Relaxed crystal structures

Nd2CoMnO6 (P21/c), relaxed in r2SCAN+U:
{"group": "P2_1/c", "cell": {"a": 5.423, "b": 5.555, "c": 9.41, "beta": 125.07}, "sites": [["Nd", "4e", 0.2616, 0.0514, 0.7498], ["Co", "2a", 0, 0, 0], ["Mn", "2d", 0.5, 0, 0.5], ["O", "4e", 0.1773, 0.0195, 0.2594], ["O", "4e", 0.2617, 0.7007, 0.0423], ["O", "4e", 0.3471, 0.2198, 0.0451]]}

ZnCoSi2O6 (C2/c), relaxed in r2SCAN+U:
{"group": "C2/c", "cell": {"a": 9.753, "b": 9.132, "c": 5.304, "beta": 111.01}, "sites": [["Zn", "4e", 0, 0.2357, 0.25], ["Co", "4e", 0, 0.8981, 0.25], ["Si", "8f", 0.1961, 0.4154, 0.7298], ["O", "8f", 0.1201, 0.259, 0.6241], ["O", "8f", 0.1246, 0.084, 0.1514], ["O", "8f", 0.1427, 0.4732, 0.9709]]}
